Relaxed structures from a DFT study of HCOOH adsorbed on Rh(111) precovered with 1.9 (Cp) per nm²

They can include metastable forms and reference structures, such as a clean host or a free molecule. Learned potentials proposed many of the starting structures, and made any amorphous part.

A slab (C16H17O2Rh100), relaxed in rev-vdW-DF2 with the first 50 atoms held:
135
Lattice="13.4753 0 0 -6.7377 11.67 0 0 0 25" pbc="T T F"
Rh 0 1.556 6
Rh 2.695 1.556 6
Rh 5.39 1.556 6
Rh 8.085 1.556 6
Rh 10.78 1.556 6
Rh -1.347 3.89 6
Rh 1.348 3.89 6
Rh 4.043 3.89 6
Rh 6.738 3.89 6
Rh 9.433 3.89 6
Rh -2.695 6.224 6
Rh 0 6.224 6
Rh 2.695 6.224 6
Rh 5.39 6.224 6
Rh 8.085 6.224 6
Rh -4.043 8.558 6
Rh -1.347 8.558 6
Rh 1.348 8.558 6
Rh 4.043 8.558 6
Rh 6.738 8.558 6
Rh -5.39 10.892 6
Rh -2.695 10.892 6
Rh 0 10.892 6
Rh 2.695 10.892 6
Rh 5.39 10.892 6
Rh 1.348 0.778 8.2
Rh 4.043 0.778 8.2
Rh 6.738 0.778 8.2
Rh 9.433 0.778 8.2
Rh 12.128 0.778 8.2
Rh 0 3.112 8.2
Rh 2.695 3.112 8.2
Rh 5.39 3.112 8.2
Rh 8.085 3.112 8.2
Rh 10.78 3.112 8.2
Rh -1.347 5.446 8.2
Rh 1.348 5.446 8.2
Rh 4.043 5.446 8.2
Rh 6.738 5.446 8.2
Rh 9.433 5.446 8.2
Rh -2.695 7.78 8.2
Rh 0 7.78 8.2
Rh 2.695 7.78 8.2
Rh 5.39 7.78 8.2
Rh 8.085 7.78 8.2
Rh -4.043 10.114 8.2
Rh -1.347 10.114 8.2
Rh 1.348 10.114 8.2
Rh 4.043 10.114 8.2
Rh 6.738 10.114 8.2
Rh 2.696 0.001 10.347
Rh 8.085 -0.001 10.345
Rh 0 0.014 10.369
Rh 5.388 0.002 10.359
Rh 10.778 0.016 10.37
Rh -1.345 2.34 10.375
Rh 1.334 2.34 10.376
Rh 4.043 2.33 10.358
Rh 6.736 2.33 10.36
Rh 9.447 2.338 10.375
Rh -2.687 4.674 10.379
Rh -0.006 4.676 10.38
Rh 2.695 4.67 10.397
Rh 5.385 4.655 10.381
Rh 8.081 4.672 10.404
Rh -4.04 7 10.377
Rh -1.347 6.995 10.381
Rh 1.345 6.998 10.377
Rh 4.032 6.991 10.369
Rh 6.748 6.986 10.367
Rh -5.374 9.328 10.366
Rh -2.696 9.326 10.381
Rh 0.004 9.324 10.379
Rh 2.68 9.33 10.369
Rh 5.389 9.336 10.365
Rh 2.692 1.524 12.511
Rh 8.087 1.526 12.513
Rh 1.358 3.878 12.492
Rh 9.418 3.875 12.494
Rh 5.39 6.232 12.506
Rh -1.345 8.602 12.503
Rh 4.066 8.578 12.504
Rh 6.714 8.574 12.502
Rh -5.376 10.898 12.507
Rh -2.69 10.927 12.524
Rh -0.003 10.928 12.523
Rh 2.679 10.903 12.513
Rh 5.388 10.864 12.503
Rh -1.346 3.892 12.606
Rh 4.021 3.877 12.571
Rh 6.758 3.881 12.557
Rh -2.693 6.229 12.595
Rh -0.003 6.232 12.604
Rh 0.015 1.541 12.693
Rh 10.764 1.544 12.7
Rh 5.4 1.59 12.676
Rh 2.707 6.232 12.677
Rh 8.072 6.232 12.697
Rh -4.034 8.594 12.698
Rh 1.346 8.594 12.704
C 5.221 2.529 14.536
C -1.327 3.296 14.642
O 4.138 3.288 14.583
C -3.203 6.516 14.635
C 0.526 6.518 14.64
C 11.388 1.045 14.724
C 12.865 1.032 14.72
C -0.153 2.394 14.697
C 10.959 2.417 14.701
O 6.438 3.388 14.723
C 1.887 5.937 14.684
C 8.903 5.956 14.692
C 2.85 7.003 14.71
C 7.955 7.038 14.721
C -3.364 7.986 14.694
C 0.709 7.986 14.706
C -4.764 8.307 14.725
C 2.115 8.284 14.723
H 2.097 4.928 15.047
H -0.034 0.194 15.115
H 10.797 0.221 15.126
H 0.819 2.714 15.078
H 9.994 2.758 15.082
H 6.054 4.224 15.067
H 8.697 4.954 15.074
H 3.863 6.907 15.103
H 6.943 6.971 15.123
H -2.582 8.647 15.073
H -0.057 8.657 15.097
H -5.177 9.232 15.13
H 2.547 9.201 15.126
H -1.317 4.22 15.228
H -2.409 6.042 15.221
H -0.273 6.055 15.226
H 5.28 1.714 15.284
